Relaxed point defects in K2HgSiTe4 (I-42m)

Each is one defect in a periodic cell, named by the atoms that it adds and removes. Nearby atoms may have rearranged, and its site needn't be the most stable one. Unless it was free, the lattice is the bulk crystal's, which may come from another functional.

One Te vacancy (Hg6K12Si6Te23, charge +2), relaxed in r2SCAN+rVV10:
47
Lattice="-8.4915 -8.4915 0 -8.4915 8.4915 0 -4.2458 4.2458 -10.8199" pbc="T T T"
Hg -12.809 4.316 -10.802
K -12.706 8.3 -10.806
Si -8.44 -0.006 -10.743
Te -18.406 1.482 -9.378
Te -15.52 -1.403 -9.259
Te -9.923 1.446 -9.283
Te -15.577 7.053 -9.122
Te -14.13 2.817 -8.753
Te -11.278 5.649 -8.763
Te -5.703 2.731 -8.735
K -12.568 0.072 -7.26
Hg -8.557 8.546 -7.293
Hg -8.548 0.09 -7.158
K -17.027 4.24 -7.243
Si -12.705 4.24 -7.199
K -8.549 4.216 -7.223
K -12.647 8.423 -7.217
Si -4.611 3.829 -6.816
Te -14.159 -2.703 -5.809
Te -14.178 5.698 -5.718
Te -11.294 2.869 -5.558
Te -2.853 2.77 -5.544
Te -15.501 1.414 -5.255
Te -7.025 1.426 -5.151
Te -9.848 7.061 -5.204
Te -9.887 -1.423 -5.107
Si -16.915 0.021 -3.686
K -8.289 -4.213 -3.602
Hg -12.848 -3.959 -3.552
K -4.239 -0.144 -3.6
Si -8.444 0.006 -3.566
K -12.692 0.138 -3.597
Hg -12.871 4.278 -3.61
K -8.47 4.286 -3.587
Te -9.902 -7.017 -2.182
Te -9.894 1.482 -2.103
Te -15.502 -1.374 -2.019
Te -7.05 -1.394 -1.959
Te -11.228 -2.781 -1.599
Te -5.596 2.861 -1.632
Te -14.097 2.833 -1.49
Te -11.256 5.644 -1.502
Hg -9.118 7.958 -0.372
K -8.485 -4.173 -0.06
K -12.521 0.023 -0.051
Si -12.67 -4.215 -0.047
K -4.34 0.048 -0.019

One Te vacancy (Hg6K12Si6Te23, charge +1, atomic moments summing to 0.5 μB), relaxed in r2SCAN+rVV10:
47
Lattice="-8.4915 -8.4915 0 -8.4915 8.4915 0 -4.2458 4.2458 -10.8199" pbc="T T T"
Hg -12.792 4.305 -10.816
Si -16.951 8.477 -10.79
Te -18.398 1.494 -9.361
Te -9.954 1.428 -9.316
Te -15.524 -1.399 -9.227
Te -15.588 7.057 -9.161
Te -5.76 2.712 -8.84
Te -14.134 2.817 -8.765
Te -11.294 5.66 -8.781
K -17.068 4.268 -7.258
Hg -8.58 8.554 -7.259
K -12.638 -0.001 -7.247
Hg -8.486 0.186 -7.186
Si -12.719 4.251 -7.211
K -8.566 4.291 -7.229
K -12.644 8.437 -7.239
Si -5.115 3.383 -6.489
Te -14.189 5.708 -5.726
Te -5.706 5.708 -5.725
Te -2.856 2.776 -5.621
Te -11.308 2.861 -5.595
Te -9.824 -1.365 -5.168
Te -15.524 1.43 -5.245
Te -6.878 1.606 -5.249
Te -9.875 7.075 -5.172
Si -16.915 0.023 -3.656
K -8.366 -4.21 -3.616
Hg -12.706 -4.064 -3.592
Si -8.413 0.004 -3.551
K -4.207 -0.024 -3.598
K -12.675 0.1 -3.635
Hg -12.813 4.344 -3.615
K -8.437 4.311 -3.602
Te -9.861 -7.028 -2.12
Te -15.462 -1.383 -2.052
Te -9.88 1.49 -2.107
Te -7.026 -1.418 -1.949
Te -11.226 -2.793 -1.571
Te -5.593 2.861 -1.6
Te -14.108 2.814 -1.531
Te -11.278 5.655 -1.538
Hg -8.859 8.078 -0.219
K -8.487 -4.231 -0.065
K -12.538 0.023 -0.078
Si -12.674 -4.221 -0.025
K -4.259 0.037 -0.016
K -8.473 4.112 -0.003

One K vacancy (Hg6K11Si6Te24, charge -1), relaxed in r2SCAN+rVV10:
47
Lattice="-8.4915 -8.4915 0 -8.4915 8.4915 0 -4.2458 4.2458 -10.8199" pbc="T T T"
K -16.898 4.247 -10.818
Te -9.973 1.436 -9.389
Te -9.928 9.921 -9.329
Te -15.551 -1.428 -9.235
Te -15.573 7.089 -9.181
Te -11.221 -2.924 -8.759
Te -5.627 2.787 -8.779
Te -14.192 2.873 -8.775
Te -11.309 5.665 -8.778
K -12.666 0.003 -7.644
Hg -8.644 0.127 -7.236
K -8.504 4.186 -7.246
Si -4.189 4.184 -7.211
Si -12.749 4.26 -7.22
K -12.673 8.5 -7.224
Hg -8.514 8.514 -7.235
K -16.982 4.173 -7.085
Te -14.137 -2.762 -5.795
Te -11.361 2.789 -5.656
Te -14.158 5.71 -5.678
Te -2.846 2.813 -5.526
Te -7.048 1.424 -5.194
Te -9.906 7.019 -5.191
Te -9.834 -1.469 -5.141
Te -15.591 1.412 -5.143
K -12.739 -0.065 -3.703
Hg -12.8 -4.036 -3.592
K -4.266 -0.076 -3.63
Si -8.433 -0.005 -3.607
Hg -12.817 4.221 -3.603
K -8.433 4.257 -3.622
Si -8.508 8.442 -3.607
K -8.417 -4.239 -3.201
Te -9.926 1.456 -2.153
Te -1.49 1.382 -2.115
Te -15.56 -1.418 -2.004
Te -7.037 -1.359 -1.954
Te -5.65 2.824 -1.584
Te -11.294 5.625 -1.567
Te -11.256 -2.846 -1.512
Te -14.144 2.779 -1.539
Hg -8.551 -8.348 -0.004
K -4.19 0.002 -0.025
Hg -8.598 0.052 -0.009
Si -12.726 4.214 -0.004
K -8.502 4.183 -0.009
Si -4.227 4.223 -0.008

One Hg vacancy (Hg5K12Si6Te24, charge -2), relaxed in r2SCAN+rVV10:
47
Lattice="-8.4915 -8.4915 0 -8.4915 8.4915 0 -4.2458 4.2458 -10.8199" pbc="T T T"
K -12.731 -0.394 -10.802
K -8.083 4.238 -10.8
K -17.192 4.276 -10.809
K -12.774 8.721 -10.801
Si -8.456 8.454 -10.704
Te -9.949 1.465 -9.482
Te -15.578 7.088 -9.297
Te -18.417 1.44 -9.248
Te -7.074 7.074 -9.057
Te -14.138 2.799 -8.841
Te -11.292 5.647 -8.836
Te -11.252 -2.81 -8.641
Te -5.692 2.759 -8.635
Hg -8.618 0.104 -7.323
Si -12.722 4.227 -7.289
K -12.722 0 -7.203
K -17.007 4.127 -7.2
K -8.496 4.245 -7.198
Si -4.236 4.233 -7.245
K -12.617 8.516 -7.198
Hg -17.085 0.107 -7.1
Te -14.202 5.713 -5.833
Te -14.165 -2.807 -5.661
Te -11.325 2.827 -5.664
Te -11.346 -5.631 -5.544
Te -7.062 1.387 -5.252
Te -9.883 -1.439 -5.243
Te -15.539 1.395 -5.083
Te -9.886 7.046 -5.09
Si -8.483 -0.012 -3.662
Hg -12.847 4.34 -3.72
K -8.523 -4.224 -3.599
K -12.747 -0.158 -3.599
K -4.277 0.039 -3.598
K -8.332 4.255 -3.602
Hg -4.322 4.314 -3.54
Si -8.48 8.474 -3.446
Te -9.977 -7.003 -2.154
Te -9.95 1.467 -2.179
Te -7.083 -1.408 -2.015
Te -7.055 7.05 -1.984
Te -14.135 2.804 -1.689
Te -11.302 5.635 -1.693
Te -11.278 -2.867 -1.438
Te -5.629 2.786 -1.439
Hg -8.591 0.101 -0.069
Si -12.721 4.226 -0.117

One Hg vacancy (Hg5K12Si6Te24, charge -1, atomic moments summing to 0.6 μB), relaxed in r2SCAN+rVV10:
47
Lattice="-8.4915 -8.4915 0 -8.4915 8.4915 0 -4.2458 4.2458 -10.8199" pbc="T T T"
K -12.726 -0.311 -10.814
K -8.176 4.225 -10.802
K -17.098 4.286 -10.804
K -12.78 8.625 -10.792
Si -8.456 8.451 -10.72
Te -9.959 1.461 -9.463
Te -18.417 1.44 -9.268
Te -15.582 7.09 -9.271
Te -7.061 7.059 -9.098
Te -14.134 2.804 -8.843
Te -11.293 5.642 -8.838
Te -11.299 -2.874 -8.662
Te -5.658 2.8 -8.626
Hg -8.615 0.113 -7.311
Si -12.718 4.222 -7.283
K -12.712 0.006 -7.218
K -17.004 4.119 -7.205
K -8.505 4.25 -7.195
Si -4.231 4.225 -7.156
K -12.605 8.512 -7.202
Hg -17.072 0.091 -7.141
Te -14.197 5.709 -5.828
Te -11.322 2.826 -5.653
Te -14.171 -2.787 -5.627
Te -2.84 2.838 -5.488
Te -7.054 1.39 -5.25
Te -9.883 -1.443 -5.243
Te -15.526 1.401 -5.13
Te -9.894 7.031 -5.135
Si -8.484 -0.009 -3.666
Hg -12.838 4.341 -3.711
K -8.468 -4.211 -3.606
K -12.741 -0.118 -3.594
K -4.293 -0.019 -3.603
K -8.366 4.255 -3.59
Si -8.486 8.48 -3.56
Hg -12.824 -4.152 -3.516
Te -9.953 1.471 -2.187
Te -1.451 1.443 -2.148
Te -7.091 -1.402 -2.02
Te -15.621 -1.359 -1.948
Te -14.132 2.807 -1.669
Te -11.304 5.633 -1.666
Te -5.633 2.787 -1.455
Te -11.275 -2.863 -1.449
Hg -8.602 0.116 -0.074
Si -12.724 4.225 -0.096

One Si vacancy (Hg6K12Si5Te24, charge -4), relaxed in r2SCAN+rVV10:
47
Lattice="-8.4915 -8.4915 0 -8.4915 8.4915 0 -4.2458 4.2458 -10.8199" pbc="T T T"
Si -16.952 -0.028 -10.752
K -16.948 4.288 -10.798
K -12.778 8.465 -10.785
K -12.8 -0.229 -10.678
K -8.252 4.311 -10.671
Hg -4.37 4.367 -10.435
Te -18.477 1.501 -9.364
Te -9.983 1.492 -9.412
Te -15.573 7.083 -9.214
Te -11.08 -2.675 -8.851
Te -15.688 -1.29 -8.904
Te -5.825 2.592 -8.853
Te -14.141 2.805 -8.797
Te -11.294 5.642 -8.799
Hg -8.658 0.11 -7.294
K -12.756 -0.068 -7.157
K -17.081 4.127 -7.163
Si -12.728 4.232 -7.229
K -12.618 8.585 -7.17
K -8.436 4.28 -7.143
Hg -8.98 8.969 -6.887
Hg -12.659 -4.307 -6.837
Te -14.209 5.717 -5.775
Te -14.394 -2.579 -5.611
Te -11.338 2.833 -5.599
Te -2.507 2.499 -5.379
Te -9.867 -1.473 -5.217
Te -7.033 1.356 -5.244
Te -15.442 1.359 -4.907
Te -9.86 6.957 -4.909
Si -8.458 -0.031 -3.665
Hg -12.849 4.372 -3.608
K -8.607 -4.272 -3.497
K -12.751 -0.44 -3.513
K -4.226 0.128 -3.489
K -8.005 4.247 -3.496
Si -8.414 8.414 -3.378
Te -9.96 1.466 -2.227
Te -7.1 -1.395 -1.98
Te -9.88 -7.1 -1.914
Te -15.553 -1.428 -1.691
Te -14.151 2.81 -1.601
Te -11.293 5.663 -1.588
Te -11.182 -2.833 -1.311
Te -5.662 2.701 -1.311
Hg -8.657 0.153 -0.03
Si -12.731 4.24 -0.03

One Si vacancy (Hg6K12Si5Te24, charge -3, atomic moments summing to 0.6 μB), loosely relaxed in r2SCAN+rVV10:
47
Lattice="-8.4915 -8.4915 0 -8.4915 8.4915 0 -4.2458 4.2458 -10.8199" pbc="T T T"
K -16.947 4.283 -10.78
K -12.776 8.451 -10.775
Si -8.469 8.466 -10.76
K -12.795 -0.174 -10.698
K -8.309 4.305 -10.694
Hg -4.352 4.344 -10.489
Te -9.984 1.494 -9.391
Te -18.465 1.491 -9.278
Te -15.584 7.09 -9.198
Te -7.157 7.157 -8.97
Te -11.113 -2.679 -8.862
Te -5.815 2.621 -8.86
Te -14.15 2.814 -8.765
Te -11.298 5.647 -8.772
Hg -8.666 0.122 -7.268
K -12.73 -0.054 -7.16
K -17.066 4.18 -7.169
Si -12.729 4.237 -7.203
K -12.671 8.567 -7.168
K -8.434 4.255 -7.15
Hg -8.805 8.794 -7.003
Hg -12.641 -4.318 -6.906
Te -14.204 5.71 -5.732
Te -14.361 -2.607 -5.579
Te -11.33 2.837 -5.575
Te -2.544 2.537 -5.368
Te -9.871 -1.468 -5.194
Te -7.032 1.352 -5.222
Te -15.494 1.356 -4.962
Te -9.852 7.005 -4.958
Si -8.456 -0.035 -3.638
Hg -12.829 4.356 -3.587
K -8.567 -4.246 -3.486
K -12.739 -0.388 -3.521
K -4.251 0.083 -3.481
K -8.056 4.228 -3.516
Si -16.923 -0.058 -3.387
Te -9.959 1.466 -2.21
Te -9.897 -7.084 -1.932
Te -7.104 -1.389 -1.94
Te -7.058 7.054 -1.749
Te -14.151 2.816 -1.574
Te -11.292 5.666 -1.564
Te -11.22 -2.828 -1.328
Te -5.673 2.732 -1.328
Hg -8.675 0.168 -0.003
Si -12.732 4.245 -0.009

One interstitial Te atom (Hg6K12Si6Te25, charge -2), loosely relaxed in r2SCAN+rVV10:
49
Lattice="-8.4915 -8.4915 0 -8.4915 8.4915 0 -4.2458 4.2458 -10.8199" pbc="T T T"
Si -8.526 0.019 -10.799
Te -15.32 -1.618 -9.354
Te -9.99 1.536 -9.341
Te -11.718 10.542 -9.273
Te -15.684 7.031 -9.185
Te -17.544 1.412 -9.046
Te -11.298 5.749 -8.75
Te -11.315 -2.661 -8.68
Te -14.111 2.872 -8.714
Te -6.074 2.971 -8.579
K -12.698 0.073 -7.167
Hg -8.683 0.147 -7.195
K -17.037 4.336 -7.186
Si -12.679 4.288 -7.169
Si -4.282 4.251 -7.246
K -8.635 4.376 -7.078
Hg -8.101 8.014 -7.068
K -13.033 8.461 -7.136
Te -14.182 -2.733 -5.654
Te -14.208 5.678 -5.654
Te -11.29 2.848 -5.552
Te -2.861 2.789 -5.578
Te -9.932 -1.454 -5.161
Te -15.524 1.52 -5.201
Te -7.097 1.474 -5.157
Te -9.984 7.101 -5.18
Hg -12.727 -4.158 -3.653
Si -16.95 0.045 -3.671
K -12.777 -0.016 -3.661
K -8.441 -4.208 -3.626
Si -8.48 -0.018 -3.608
K -4.306 0.033 -3.624
Hg -12.755 4.347 -3.552
K -8.477 4.295 -3.597
Te -10.005 -6.965 -2.257
Te -15.532 -1.437 -2.249
Te -10.022 1.401 -2.145
Te -7.03 -1.403 -1.971
Te -11.173 -2.784 -1.622
Te -14.189 2.849 -1.567
Te -5.622 2.895 -1.487
Te -11.262 5.684 -1.491
Hg -8.606 -8.262 -0.069
Si -12.439 -4.335 -0.076
K -12.943 0.015 -0.061
K -8.679 3.743 -0.14
K -8.454 -4.242 -0.018
K -4.24 0.03 -0.031
Hg -8.582 0.054 -0.003

One interstitial K atom (Hg6K13Si6Te24, charge +1), relaxed in r2SCAN+rVV10:
49
Lattice="-8.4915 -8.4915 0 -8.4915 8.4915 0 -4.2458 4.2458 -10.8199" pbc="T T T"
Hg -12.707 -3.996 -10.748
K -12.647 8.106 -10.713
Te -10.017 9.987 -9.457
Te -9.86 1.551 -9.424
Te -15.557 -1.317 -9.197
Te -15.618 7.037 -9.195
Te -14.088 2.769 -8.952
Te -5.523 2.94 -8.756
Te -11.249 5.615 -8.785
Te -11.212 -2.689 -8.701
Hg -9.079 8.221 -7.472
K -17.073 3.997 -7.408
K -12.616 0.105 -7.253
Hg -8.567 0.162 -7.311
Si -12.772 4.218 -7.335
Si -12.671 -4.113 -7.173
K -8.438 4.223 -7.232
K -12.833 8.536 -7.213
Te -14.465 5.602 -6.064
Te -14.161 -2.66 -5.704
Te -11.281 -5.54 -5.573
Te -11.366 2.937 -5.611
Te -15.685 1.208 -5.439
Te -7.053 1.532 -5.266
Te -9.839 -1.354 -5.248
Te -9.904 7.151 -5.062
Hg -13.933 3.01 -4.32
K -8.552 -4.104 -3.673
Si -8.419 0.072 -3.704
Hg -12.764 -4.008 -3.618
K -12.68 -0.174 -3.619
K -4.22 0.539 -3.612
Si -16.92 0.085 -3.526
K -8.343 4.332 -3.533
K -12.495 5.631 -3.542
Te -9.903 1.481 -2.188
Te -9.819 -6.88 -2.08
Te -6.947 -1.315 -2.116
Te -15.533 -1.321 -1.952
Te -11.224 -2.744 -1.551
Te -5.591 2.903 -1.59
Te -14.036 2.994 -1.526
Te -10.745 5.87 -1.012
K -12.705 0.105 -0.067
Hg -8.505 0.081 -0.113
Si -12.673 -4.172 -0.042
K -8.41 -4.219 -0.031
K -4.103 0.118 -0.003
Si -12.487 4.412 -0.01

One interstitial Hg atom (Hg7K12Si6Te24, charge +2), relaxed in r2SCAN+rVV10:
49
Lattice="-8.4915 -8.4915 0 -8.4915 8.4915 0 -4.2458 4.2458 -10.8199" pbc="T T T"
K -12.737 0.242 -10.791
K -16.741 4.217 -10.789
K -8.643 4.246 -10.815
K -12.754 8.067 -10.773
Si -8.459 -0.042 -10.696
Hg -12.793 4.275 -10.72
Hg -13.479 -3.183 -10.607
Hg -11.698 11.333 -10.462
Te -7.119 7.098 -9.287
Te -9.891 1.433 -9.207
Te -9.777 9.778 -9.186
Te -15.576 7.027 -9.076
Te -5.61 2.817 -8.889
Te -11.268 -2.886 -8.849
Te -14.126 2.786 -8.654
Te -11.284 5.615 -8.654
K -12.537 0.008 -7.163
K -8.517 4.078 -7.164
Si -4.21 4.21 -7.224
K -16.953 4.256 -7.154
K -12.775 8.467 -7.169
Hg -8.526 0.044 -7.099
Si -12.706 4.203 -7.089
Hg -8.291 8.279 -7.052
Te -5.695 5.685 -5.824
Te -2.8 2.799 -5.659
Te -14.164 5.665 -5.613
Te -11.305 2.818 -5.473
Te -15.527 1.418 -5.153
Te -9.934 7.024 -5.16
Te -9.89 -1.464 -5.078
Te -7.04 1.406 -5.069
Hg -4.328 4.316 -3.715
K -8.336 -4.202 -3.577
K -4.313 -0.182 -3.596
K -12.681 0.096 -3.591
K -8.56 4.215 -3.562
Si -8.543 8.519 -3.649
Si -8.468 -0.032 -3.529
Hg -12.797 4.308 -3.479
Te -15.476 -1.431 -2.298
Te -1.599 1.555 -2.328
Te -9.921 1.405 -2.028
Te -7.061 -1.419 -1.91
Te -11.31 -2.834 -1.669
Te -5.667 2.807 -1.673
Te -14.145 2.795 -1.429
Te -11.255 5.627 -1.412
Si -4.244 4.232 -0.162

One interstitial Hg atom (Hg7K12Si6Te24, charge +1, atomic moments summing to 0.6 μB), relaxed in r2SCAN+rVV10:
49
Lattice="-8.4915 -8.4915 0 -8.4915 8.4915 0 -4.2458 4.2458 -10.8199" pbc="T T T"
K -12.721 0.144 -10.801
K -16.768 4.231 -10.795
K -8.585 4.236 -10.807
K -12.746 8.171 -10.781
Hg -12.795 4.287 -10.746
Si -16.947 8.441 -10.728
Hg -13.647 -3.226 -10.538
Hg -11.736 11.533 -10.418
Te -15.607 -1.374 -9.224
Te -9.897 1.422 -9.235
Te -9.814 9.809 -9.227
Te -15.559 7.028 -9.102
Te -11.221 -2.85 -8.753
Te -5.669 2.703 -8.744
Te -14.119 2.779 -8.692
Te -11.271 5.611 -8.688
K -12.58 -0.007 -7.178
K -8.495 4.106 -7.172
K -16.954 4.228 -7.15
Si -4.218 4.203 -7.207
K -12.718 8.448 -7.156
Hg -8.541 0.021 -7.125
Si -12.692 4.192 -7.123
Hg -8.413 8.412 -7.062
Te -5.703 5.7 -5.775
Te -14.148 5.658 -5.651
Te -2.794 2.788 -5.602
Te -11.296 2.8 -5.509
Te -9.886 -1.47 -5.087
Te -15.497 1.413 -5.144
Te -7.035 1.386 -5.106
Te -9.915 7.004 -5.146
Hg -12.807 -4.174 -3.703
K -8.319 -4.199 -3.594
K -4.298 -0.163 -3.601
K -12.683 0.046 -3.594
K -8.529 4.197 -3.59
Si -8.524 8.515 -3.642
Si -8.461 -0.031 -3.541
Hg -12.773 4.293 -3.5
Te -1.588 1.583 -2.4
Te -15.493 -1.468 -2.283
Te -9.92 1.418 -2.041
Te -7.051 -1.422 -1.914
Te -11.29 -2.836 -1.639
Te -5.655 2.797 -1.64
Te -14.138 2.778 -1.467
Te -11.259 5.627 -1.446
Si -4.229 4.224 -0.138

One interstitial Si atom (Hg6K12Si7Te24, charge +4), relaxed in r2SCAN+rVV10:
49
Lattice="-8.4915 -8.4915 0 -8.4915 8.4915 0 -4.2458 4.2458 -10.8199" pbc="T T T"
K -12.802 -0.236 -10.785
K -17.013 4.192 -10.752
K -8.16 4.321 -10.793
K -12.677 8.586 -10.771
Hg -12.777 -4.168 -10.678
Si -16.917 -0.033 -10.737
Te -10.144 1.709 -9.642
Te -18.366 1.417 -9.254
Te -15.59 7.123 -9.215
Te -15.544 -1.407 -9.097
Te -11.311 5.713 -9.054
Te -14.178 2.843 -9.035
Te -11.217 -2.858 -8.608
Te -5.592 2.771 -8.611
Si -12.814 4.356 -7.593
K -13.048 0.051 -7.224
K -16.959 3.79 -7.174
K -8.477 4.552 -7.242
K -12.252 8.506 -7.16
Si -12.643 -4.302 -7.063
Hg -17.019 0.064 -7.081
Hg -9.682 1.082 -7.043
Si -7.326 -1.117 -6.742
Te -11.414 3.124 -5.782
Te -14.167 5.708 -5.756
Te -14.111 -2.827 -5.625
Te -9.643 -1.494 -5.591
Te -6.991 1.193 -5.589
Te -11.266 -5.675 -5.421
Te -15.466 1.374 -5.001
Te -9.818 7.02 -4.994
Si -8.352 -0.106 -3.728
K -8.154 4.29 -3.557
K -8.524 -4.304 -3.522
Hg -12.771 -4.197 -3.472
K -12.766 -0.309 -3.532
K -4.166 0.077 -3.523
Si -16.894 -0.042 -3.447
Hg -12.432 3.802 -3.334
Te -9.89 1.423 -2.482
Te -7.003 -1.464 -2.093
Te -9.87 -7.065 -1.992
Te -15.528 -1.43 -1.804
Te -11.231 -2.851 -1.457
Te -11.226 5.611 -1.512
Te -14.136 2.717 -1.439
Te -5.61 2.768 -1.444
Hg -8.607 0.128 -0.249
Si -4.328 -4.142 -0.008

One interstitial Si atom (Hg6K12Si7Te24, charge +3, atomic moments summing to 0.6 μB), loosely relaxed in r2SCAN+rVV10:
49
Lattice="-8.4915 -8.4915 0 -8.4915 8.4915 0 -4.2458 4.2458 -10.8199" pbc="T T T"
K -12.77 -0.235 -10.806
Si -16.92 -0.034 -10.76
K -17.002 4.209 -10.787
K -8.24 4.311 -10.797
K -12.668 8.529 -10.777
Hg -12.749 -4.207 -10.701
Te -10.089 1.617 -9.605
Te -18.365 1.413 -9.266
Te -15.571 7.097 -9.227
Te -15.533 -1.422 -9.128
Te -14.135 2.819 -8.99
Te -11.279 5.661 -8.98
Te -11.229 -2.865 -8.639
Te -5.609 2.772 -8.631
Si -12.72 4.247 -7.494
K -12.954 0.029 -7.238
K -16.951 3.831 -7.199
K -8.489 4.504 -7.228
K -12.297 8.485 -7.198
Si -12.653 -4.304 -7.09
Hg -17.005 0.041 -7.115
Hg -9.616 1.183 -6.941
Si -7.365 -1.111 -6.715
Te -14.095 5.625 -5.739
Te -14.109 -2.833 -5.626
Te -11.44 2.96 -5.635
Te -11.268 -5.691 -5.454
Te -9.715 -1.486 -5.495
Te -6.979 1.239 -5.495
Te -15.495 1.372 -5.036
Te -9.841 7.03 -5.038
Si -8.382 -0.086 -3.707
K -12.746 -0.232 -3.576
K -8.23 4.271 -3.58
K -8.52 -4.294 -3.541
Hg -12.752 -4.203 -3.498
Si -16.911 -0.046 -3.469
K -4.164 0.072 -3.529
Hg -12.706 4.292 -3.421
Te -9.901 1.432 -2.411
Te -7.002 -1.448 -2.102
Te -9.875 -7.076 -1.997
Te -15.517 -1.449 -1.859
Te -11.24 -2.847 -1.484
Te -14.107 2.742 -1.508
Te -5.619 2.78 -1.48
Te -11.194 5.662 -1.477
Hg -8.583 0.119 -0.215
Si -4.276 -4.192 -0.016

Te in place of one K atom (Hg6K11Si6Te25, charge +1), loosely relaxed in r2SCAN+rVV10:
48
Lattice="-8.4915 -8.4915 0 -8.4915 8.4915 0 -4.2458 4.2458 -10.8199" pbc="T T T"
Te -13.036 0.285 -9.817
Te -15.466 -1.146 -9.354
Te -9.932 1.399 -9.354
Te -9.989 9.966 -9.394
Te -15.57 7.017 -9.239
Te -14.036 2.824 -8.934
Te -5.681 2.77 -8.861
Te -11.333 -2.886 -8.817
Te -11.154 5.631 -8.778
Si -4.272 4.176 -7.273
K -12.696 8.469 -7.301
Hg -8.566 -0.067 -7.225
Hg -17.159 0.337 -7.202
K -8.445 4.037 -7.234
Si -12.49 4.138 -7.206
K -17.08 4.157 -7.137
K -12.369 -0.162 -6.733
Te -14.131 5.547 -5.901
Te -5.752 5.66 -5.823
Te -2.9 2.796 -5.614
Te -11.198 2.79 -5.508
Te -9.831 7.008 -5.315
Te -7.015 1.346 -5.245
Te -9.766 -1.563 -5.08
Te -15.56 1.433 -5.126
K -4.249 -0.198 -3.732
K -8.341 4.262 -3.655
Hg -4.37 4.353 -3.687
Si -8.392 -0.019 -3.611
Hg -12.932 4.254 -3.623
Si -8.519 8.427 -3.649
K -12.784 -0.043 -3.514
K -8.507 -4.255 -3.13
Te -1.56 1.35 -2.201
Te -9.904 1.482 -2.198
Te -7.011 -1.376 -1.961
Te -7.115 7.07 -2.008
Te -11.384 -2.717 -1.698
Te -14.221 2.787 -1.557
Te -5.663 2.801 -1.593
Te -11.329 5.589 -1.617
Si -12.782 -4.127 -0.167
K -4.123 0.009 -0.058
Hg -0.154 0.132 -0.068
Hg -8.382 0.32 -0.113
Si -12.736 4.173 -0.057
K -8.543 4.212 -0.068
K -12.771 0.034 -0.02

Te in place of one K atom (Hg6K11Si6Te25, charge +3), relaxed in r2SCAN+rVV10:
48
Lattice="-8.4915 -8.4915 0 -8.4915 8.4915 0 -4.2458 4.2458 -10.8199" pbc="T T T"
Si -16.773 0.031 -10.818
K -8.192 4.253 -10.762
Hg -12.702 5.02 -10.808
Te -12.998 0.978 -10.722
Te -15.01 -1.152 -9.497
Te -18.345 1.427 -9.399
Te -10.069 1.424 -9.329
Te -15.64 7.115 -9.251
Te -11.357 -2.831 -8.813
Te -5.618 2.738 -8.807
Te -14.019 2.928 -8.791
Te -11.054 5.665 -8.706
Si -4.198 4.168 -7.266
Hg -8.57 -0.199 -7.157
K -17.117 4.191 -7.246
Si -12.441 4.173 -7.165
K -12.731 8.445 -7.233
K -12.648 -0.012 -7.15
Hg -17.352 0.39 -7.063
K -8.4 3.972 -7.126
Te -14.178 5.52 -5.932
Te -5.654 5.605 -5.735
Te -2.817 2.725 -5.631
Te -11.24 2.774 -5.453
Te -9.796 6.928 -5.258
Te -15.506 1.337 -5.168
Te -9.981 -1.529 -5.111
Te -7.033 1.209 -5.067
Hg -4.702 3.805 -3.823
K -8.491 -4.347 -3.583
K -4.178 -0.238 -3.624
K -12.812 -0.077 -3.623
Si -8.601 -0.081 -3.561
Hg -13.002 4.214 -3.607
K -8.406 4.221 -3.588
Si -8.412 8.346 -3.631
Te -1.401 1.309 -2.182
Te -10.033 1.493 -2.133
Te -6.997 6.975 -1.977
Te -7.216 -1.409 -1.833
Te -11.115 -2.785 -1.553
Te -11.404 5.578 -1.606
Te -14.427 2.888 -1.508
Te -5.507 2.772 -1.424
Hg -8.543 -8.434 -0.054
K -12.841 0.113 -0.064
Si -4.37 -4.258 -0.045
K -8.528 4.362 -0.032

Te in place of one K atom (Hg6K11Si6Te25, charge -1), relaxed in r2SCAN+rVV10:
48
Lattice="-8.4915 -8.4915 0 -8.4915 8.4915 0 -4.2458 4.2458 -10.8199" pbc="T T T"
K -16.774 4.245 -10.776
Hg -12.813 4.235 -10.753
Si -16.935 8.443 -10.79
Te -13.301 -0.325 -10.401
Te -15.608 -1.325 -9.422
Te -9.938 1.406 -9.353
Te -18.469 1.503 -9.448
Te -15.536 7.069 -9.139
Te -5.619 2.79 -8.872
Te -11.087 -3.066 -8.762
Te -11.231 5.71 -8.775
Te -14.041 2.866 -8.604
Hg -17.025 0.297 -7.312
K -8.491 4.036 -7.266
Si -4.177 4.143 -7.277
K -12.676 8.551 -7.253
K -12.405 0.012 -7.228
Hg -8.577 0.109 -7.199
Si -12.661 4.366 -7.123
K -16.896 4.197 -7.014
Te -14.202 -2.754 -5.979
Te -14.117 5.802 -5.606
Te -2.875 2.817 -5.538
Te -11.294 2.894 -5.53
Te -9.831 7.026 -5.381
Te -7.046 1.415 -5.157
Te -9.822 -1.476 -5.111
Te -15.54 1.398 -5.138
Hg -12.99 -3.99 -3.722
K -4.239 -0.103 -3.655
Si -8.507 8.374 -3.682
K -12.732 -0.022 -3.637
Si -8.434 -0.014 -3.559
K -8.512 4.281 -3.647
Hg -12.845 4.293 -3.528
K -8.487 -4.296 -3.17
Te -1.481 1.291 -2.184
Te -9.912 1.435 -2.087
Te -7.053 7.038 -2.072
Te -7.051 -1.41 -1.93
Te -11.402 -2.809 -1.722
Te -5.775 2.764 -1.697
Te -14.11 2.757 -1.51
Te -11.273 5.649 -1.51
Si -4.403 4.294 -0.233
Hg -8.456 -8.311 -0.063
K -4.247 -0.012 -0.068
K -8.514 4.146 -0.027
